Relaxed structures from a DFT study of a recoiling Al atom in Al2O3; corundum structure, bonded to 6 O, 190-atom cell at 0 K, away from that neighbour, 14° from pointing at a bonded neighbour, 61° from the c axis, on a line that passes 0.5 Å from the O atom 1.9 Å ahead

They can include metastable forms, forms that only their symmetry keeps from distorting, and reference structures, such as a clean host or a free molecule. Many lattices were held, and may come from another functional. Learned potentials proposed many of the starting structures, and made any amorphous part.

A supercell after a recoil (76 Al and 114 O atoms), relaxed in r2SCAN:
190
Lattice="11.8813 -1.3719 -4.3244 -7.1288 -9.6036 -4.3244 -4.7525 10.9755 -4.3244" pbc="T T T"
O 1.581 0.204 -11.843
Al -0.062 0.091 -11.001
Al -0.037 -2.654 -10.523
Al -2.458 1.453 -10.504
Al 2.286 1.493 -10.521
O -6.257 0.019 -9.752
O 3.063 -5.285 -9.675
O 0.873 -4.026 -9.68
O -1.682 -2.775 -9.685
O 3.052 -2.764 -9.674
O -4.043 -1.202 -9.687
O 0.684 -1.17 -9.682
O -1.502 0.086 -9.685
O 3.216 0.111 -9.673
O 0.665 1.362 -9.675
O -1.706 2.944 -9.673
O 3.051 2.953 -9.675
O 0.868 4.215 -9.671
O 3.062 5.47 -9.678
O -4.09 1.35 -9.636
Al -4.822 2.891 -8.909
Al -0.04 -5.397 -8.84
Al 4.708 -5.391 -8.834
Al -7.175 -1.288 -8.841
Al -2.376 -1.302 -8.833
Al 2.322 -1.283 -8.829
Al -0.057 2.842 -8.833
Al 4.708 2.829 -8.848
Al 2.336 6.942 -8.837
Al 4.687 -8.135 -8.353
Al -2.415 -4.031 -8.358
Al 2.334 -4.023 -8.357
Al -4.721 0.011 -8.404
Al -9.561 0.093 -8.358
Al -0.041 0.094 -8.357
Al 2.333 4.204 -8.361
Al 4.704 8.325 -8.356
Al 4.708 0.077 -8.344
Al -2.421 4.212 -8.35
O -6.059 1.743 -7.996
O 3.771 -9.513 -7.513
O 1.588 -8.251 -7.503
O 6.315 -8.228 -7.507
O 3.97 -6.652 -7.512
O -0.775 -6.645 -7.533
O -3.343 -5.392 -7.522
O 1.416 -5.392 -7.518
O 6.163 -5.39 -7.514
O -5.523 -4.133 -7.516
O -0.77 -4.13 -7.517
O 3.982 -4.129 -7.511
O -3.14 -2.556 -7.515
O -7.903 -2.547 -7.517
O 1.608 -2.545 -7.514
O 6.359 -2.544 -7.505
O -10.474 -1.283 -7.517
O -5.717 -1.302 -7.54
O -0.93 -1.298 -7.522
O 3.78 -1.276 -7.502
O -3.066 -0.061 -7.531
O -7.932 -0.033 -7.496
O 1.6 -0.015 -7.515
O 6.36 -0.014 -7.514
O -0.767 1.577 -7.515
O 3.983 1.571 -7.526
O -3.342 2.847 -7.505
O 1.416 2.839 -7.515
O 6.171 2.829 -7.527
O -8.175 2.89 -7.504
O -5.519 4.092 -7.52
O -0.772 4.103 -7.513
O 3.982 4.097 -7.522
O -3.146 5.693 -7.512
O 1.605 5.701 -7.514
O 6.354 5.684 -7.522
O -0.951 6.957 -7.509
O 3.781 6.951 -7.517
O 6.347 8.208 -7.515
O 3.959 9.797 -7.511
O -5.102 1.211 -7.042
Al 2.262 9.59 -6.763
Al -2.434 -6.758 -6.7
Al 2.328 -6.765 -6.674
Al 7.076 -6.76 -6.677
Al -9.548 -2.651 -6.674
Al -4.793 -2.651 -6.676
Al -0.031 -2.654 -6.672
Al 4.706 -2.648 -6.661
Al -7.298 1.487 -6.651
Al -2.402 1.458 -6.67
Al 2.333 1.462 -6.678
Al 7.092 1.465 -6.671
Al -4.797 5.581 -6.682
Al -0.046 5.583 -6.671
Al 4.716 5.569 -6.677
Al -2.416 -9.514 -6.207
Al -4.805 -5.387 -6.192
Al -0.052 -5.378 -6.204
Al 4.703 -5.393 -6.192
Al -7.179 -1.279 -6.188
Al -2.404 -1.281 -6.195
Al 2.339 -1.283 -6.188
Al 7.093 -1.282 -6.19
Al -0.036 2.839 -6.191
Al 4.71 2.833 -6.201
Al 9.462 2.839 -6.187
Al -7.173 6.948 -6.197
Al 2.345 6.923 -6.188
Al -2.421 6.953 -6.192
Al -4.731 2.846 -6.125
O -6.451 -8.027 -5.352
O -1.719 -7.959 -5.448
O -3.9 -6.751 -5.355
O 0.873 -6.746 -5.366
O -6.452 -5.499 -5.354
O -1.696 -5.484 -5.355
O -4.07 -3.906 -5.353
O 0.692 -3.911 -5.352
O -6.254 -2.65 -5.354
O -1.496 -2.648 -5.351
O -4.068 -1.375 -5.362
O 5.446 -1.382 -5.354
O -1.668 0.194 -5.351
O 3.06 0.204 -5.362
O 0.878 1.464 -5.352
O 5.627 1.465 -5.361
O -6.442 2.715 -5.387
O 3.063 2.728 -5.362
O 7.815 2.727 -5.353
O 0.692 4.32 -5.355
O 5.442 4.312 -5.361
O -6.252 5.572 -5.361
O -1.497 5.583 -5.35
O 3.258 5.567 -5.356
O -4.069 6.843 -5.354
O 0.692 6.837 -5.364
O -6.448 8.429 -5.352
O -1.696 8.433 -5.352
O -3.879 9.696 -5.352
O -4.059 -9.614 -5.345
O 3.062 -5.502 -5.347
O 5.448 -3.913 -5.347
O 7.996 -2.654 -5.336
O 3.263 -2.649 -5.35
O 0.695 -1.391 -5.348
O 10.189 -1.392 -5.345
O -6.499 0.179 -5.296
O 7.815 0.202 -5.35
O -3.804 1.477 -5.26
O 10.375 1.465 -5.345
O -1.671 2.734 -5.347
O -4.05 4.33 -5.337
Al -4.812 -8.127 -4.511
Al -2.422 -4.013 -4.513
Al 2.348 -4.01 -4.51
Al -4.802 0.094 -4.502
Al -0.034 0.088 -4.509
Al 4.701 0.096 -4.519
Al 9.456 0.091 -4.503
Al -2.4 4.208 -4.497
Al 2.334 4.202 -4.511
Al -4.8 8.322 -4.513
Al -2.438 -6.753 -4.04
Al -0.038 -2.652 -4.031
Al -4.8 -2.646 -4.033
Al 4.778 -2.65 -3.994
Al -2.403 1.458 -4.008
Al 2.328 1.464 -4.038
Al 7.079 1.465 -4.034
Al -4.79 5.581 -4.032
Al -0.038 5.579 -4.029
O -3.155 -5.277 -3.191
O -0.962 -4.021 -3.19
O -3.152 -2.757 -3.191
O 1.607 -2.761 -3.189
O -0.767 -1.173 -3.185
O 3.975 -1.164 -3.2
O -3.331 0.082 -3.17
O 1.417 0.092 -3.188
O 6.161 0.091 -3.199
O -0.765 1.353 -3.18
O 3.968 1.358 -3.211
O 1.601 2.946 -3.194
O -3.134 2.951 -3.174
O -0.955 4.211 -3.186
O -3.146 5.473 -3.187
Al 2.337 -1.28 -2.351
Al -2.414 -1.285 -2.347
Al -0.04 2.838 -2.345
Al -0.044 0.092 -1.866
